Relaxed structures: Fm-3m NbN(100) on R-3m RbLaSe2(10-14)

9 cells of NbN(100) on 2 of RbLaSe2(10-14), with [01-1] along [1-210]; the film is strained by +0.7% and −4.9% in the plane and +1.0% along its normal. The learned potential PET-MAD placed the film on the substrate, for up to three pairs of terminations. DFT then relaxed up to 6 Å on each side of the interface, with the rest of the substrate held and the rest of the film rigid, and the same atoms of each slab alone.

The interface (12 La, 54 N, 54 Nb, 12 Rb and 24 Se atoms), relaxed in r2SCAN+rVV10:
156
Lattice="8.8856 0 0 0 9.4079 0 0 0 44.8" pbc="T T F"
Se 0 1.649 7.181
Se 4.443 1.649 7.181
Rb 2.224 8.343 7.26
Rb 6.667 8.343 7.26
La 2.22 3.541 7.561
La 6.662 3.541 7.561
Se 4.439 5.635 7.568
Se 8.882 5.635 7.568
Se 2.219 3.689 10.465
Se 6.662 3.689 10.465
Rb 4.442 1.017 10.566
Rb 8.884 1.017 10.566
La 4.44 5.773 10.556
La 8.883 5.773 10.556
Se 2.215 7.802 10.754
Se 6.657 7.802 10.754
Se 0 5.765 13.596
Se 4.443 5.765 13.596
Rb 2.221 3.114 13.791
Rb 6.664 3.114 13.791
La 2.221 7.818 13.791
La 6.664 7.818 13.791
Se 0 0.463 13.986
Se 4.443 0.463 13.986
Se 2.221 7.863 16.822
Se 6.664 7.863 16.822
La 0 0.508 17.016
La 4.443 0.508 17.016
Rb 0 5.212 17.016
Rb 4.443 5.212 17.016
Se 2.221 2.561 17.211
Se 6.664 2.561 17.211
Se 8.871 0.561 20.024
Se 4.431 0.556 20.052
La 2.211 2.619 20.239
La 6.643 2.62 20.247
Rb 2.215 7.295 20.211
Rb 6.643 7.296 20.238
Se 8.868 4.648 20.312
Se 4.423 4.649 20.517
Rb 8.846 0.001 23.316
Se 2.134 2.648 23.289
Se 6.685 2.668 23.315
La 8.86 4.749 23.332
Rb 4.417 0.022 23.388
La 4.383 4.708 23.609
Se 6.687 6.738 23.646
Se 2.132 6.762 23.56
N 0.067 4.623 25.85
N 3.124 4.632 25.998
N 0.064 1.49 26.093
N 5.943 4.624 26.154
N 0.066 7.816 26.236
N 3.041 1.474 26.253
N 5.975 1.459 26.296
Nb 7.45 3.033 26.334
Nb 1.587 3.054 26.268
Nb 1.589 6.239 26.301
Nb 7.457 6.217 26.358
N 3.046 7.83 26.462
Nb 4.518 3.022 26.569
Nb 4.523 6.229 26.634
N 5.98 7.825 26.555
Nb 1.522 9.386 26.61
Nb 7.484 9.375 26.654
Nb 4.489 9.407 26.755
Nb 0.056 4.665 28.22
Nb 2.996 4.655 28.341
Nb 0.066 1.523 28.428
N 1.538 3.084 28.462
N 7.474 3.099 28.526
Nb 5.992 4.673 28.456
Nb 0.063 7.754 28.48
Nb 3.029 1.488 28.567
Nb 5.994 1.533 28.581
N 1.538 6.221 28.593
N 7.478 6.218 28.643
Nb 3.04 7.778 28.648
N 4.502 3.105 28.689
Nb 5.982 7.761 28.7
N 4.496 6.194 28.783
N 1.533 9.331 28.763
N 7.476 9.34 28.802
N 4.523 9.344 28.898
N 0.081 4.605 30.344
N 2.983 4.601 30.434
N 0.074 1.583 30.745
N 6.005 1.673 30.845
N 5.998 4.635 30.802
N 3.002 1.494 30.888
N 0.074 7.726 30.868
Nb 1.537 6.065 31.045
N 6.005 7.615 30.982
N 3.006 7.789 30.976
Nb 1.534 3.184 31.075
Nb 4.411 3.167 31.094
Nb 7.575 3.176 31.098
Nb 4.398 6.064 31.089
Nb 7.604 6.068 31.087
Nb 1.417 9.381 31.101
Nb 4.682 9.374 31.099
Nb 7.409 9.375 31.06
Nb 0.061 1.478 33.204
Nb 3.023 1.478 33.204
Nb 5.985 1.478 33.204
N 1.542 3.046 33.204
N 4.504 3.046 33.204
N 7.466 3.046 33.204
Nb 0.061 4.614 33.204
Nb 3.023 4.614 33.204
Nb 5.985 4.614 33.204
N 1.542 6.182 33.204
N 4.504 6.182 33.204
N 7.466 6.182 33.204
Nb 0.061 7.75 33.204
Nb 3.023 7.75 33.204
Nb 5.985 7.75 33.204
N 1.542 9.318 33.204
N 4.504 9.318 33.204
N 7.466 9.318 33.204
N 0.063 1.48 35.379
N 3.025 1.48 35.379
N 5.987 1.48 35.379
N 0.063 4.616 35.379
N 3.025 4.616 35.379
N 5.987 4.616 35.379
N 0.063 7.752 35.379
N 3.025 7.752 35.379
N 5.987 7.752 35.379
Nb 1.543 3.048 35.588
Nb 4.505 3.048 35.588
Nb 7.467 3.048 35.588
Nb 1.543 6.184 35.588
Nb 4.505 6.184 35.588
Nb 7.467 6.184 35.588
Nb 1.543 9.32 35.588
Nb 4.505 9.32 35.588
Nb 7.467 9.32 35.588
Nb 0.069 1.473 37.524
Nb 3.031 1.473 37.524
Nb 5.993 1.473 37.524
Nb 0.069 4.609 37.524
Nb 3.031 4.609 37.524
Nb 5.993 4.609 37.524
Nb 0.069 7.745 37.524
Nb 3.031 7.745 37.524
Nb 5.993 7.745 37.524
N 1.55 3.042 37.814
N 4.512 3.042 37.814
N 7.474 3.042 37.814
N 1.55 6.178 37.814
N 4.512 6.178 37.814
N 7.474 6.178 37.814
N 1.55 9.314 37.814
N 4.512 9.314 37.814
N 7.474 9.314 37.814

The strained slab of Fm-3m NbN(100) alone (54 N and 54 Nb atoms), relaxed in r2SCAN+rVV10:
108
Lattice="8.8856 0 0 0 9.4079 0 0 0 25.6" pbc="T T F"
N 0.024 1.746 6.927
N 2.986 1.747 6.927
N 5.948 1.747 6.928
N 0.024 4.883 6.928
N 2.986 4.882 6.927
N 5.948 4.883 6.927
N 0.024 8.019 6.927
N 2.986 8.02 6.928
N 5.948 8.018 6.927
Nb 1.506 0.177 7.296
Nb 4.47 0.178 7.298
Nb 7.428 0.177 7.298
Nb 1.504 3.313 7.298
Nb 4.468 3.313 7.296
Nb 7.431 3.313 7.298
Nb 1.508 6.449 7.298
Nb 4.466 6.449 7.298
Nb 7.43 6.449 7.296
Nb 0.026 1.726 9.257
Nb 2.986 1.724 9.255
Nb 5.947 1.724 9.256
Nb 0.023 4.859 9.256
Nb 2.987 4.862 9.257
Nb 5.948 4.861 9.255
Nb 0.024 7.997 9.255
Nb 2.985 7.995 9.256
Nb 5.949 7.998 9.257
N 1.506 0.155 9.448
N 4.468 0.155 9.449
N 7.429 0.156 9.448
N 1.506 3.292 9.448
N 4.467 3.291 9.448
N 7.429 3.291 9.449
N 1.506 6.427 9.449
N 4.467 6.428 9.448
N 7.429 6.427 9.448
N 5.95 1.75 11.492
N 0.026 1.753 11.49
N 2.988 1.753 11.489
N 0.026 4.886 11.492
N 2.988 4.889 11.49
N 5.95 4.889 11.489
N 0.026 8.025 11.489
N 2.988 8.022 11.492
N 5.95 8.025 11.49
Nb 1.509 0.213 11.856
Nb 4.465 0.211 11.855
Nb 7.434 0.214 11.857
Nb 4.471 3.349 11.856
Nb 7.427 3.347 11.855
Nb 1.511 3.35 11.857
Nb 1.504 6.483 11.855
Nb 4.473 6.486 11.857
Nb 7.433 6.485 11.856
Nb 0.022 1.357 13.918
Nb 2.984 1.357 13.918
Nb 5.946 1.357 13.918
N 1.503 2.925 13.918
N 4.465 2.925 13.918
N 7.427 2.925 13.918
Nb 0.022 4.493 13.918
Nb 2.984 4.493 13.918
Nb 5.946 4.493 13.918
N 1.503 6.061 13.918
N 4.465 6.061 13.918
N 7.427 6.061 13.918
Nb 0.022 7.629 13.918
Nb 2.984 7.629 13.918
Nb 5.946 7.629 13.918
N 1.503 9.197 13.918
N 4.465 9.197 13.918
N 7.427 9.197 13.918
N 0.024 1.358 16.093
N 2.986 1.358 16.093
N 5.948 1.358 16.093
N 0.024 4.494 16.093
N 2.986 4.494 16.093
N 5.948 4.494 16.093
N 0.024 7.63 16.093
N 2.986 7.63 16.093
N 5.948 7.63 16.093
Nb 1.504 2.926 16.302
Nb 4.466 2.926 16.302
Nb 7.428 2.926 16.302
Nb 1.504 6.062 16.302
Nb 4.466 6.062 16.302
Nb 7.428 6.062 16.302
Nb 1.504 9.198 16.302
Nb 4.466 9.198 16.302
Nb 7.428 9.198 16.302
Nb 0.03 1.352 18.238
Nb 2.992 1.352 18.238
Nb 5.954 1.352 18.238
Nb 0.03 4.488 18.238
Nb 2.992 4.488 18.238
Nb 5.954 4.488 18.238
Nb 0.03 7.624 18.238
Nb 2.992 7.624 18.238
Nb 5.954 7.624 18.238
N 1.511 2.921 18.528
N 4.473 2.921 18.528
N 7.435 2.921 18.528
N 1.511 6.057 18.528
N 4.473 6.057 18.528
N 7.435 6.057 18.528
N 1.511 9.193 18.528
N 4.473 9.193 18.528
N 7.435 9.193 18.528
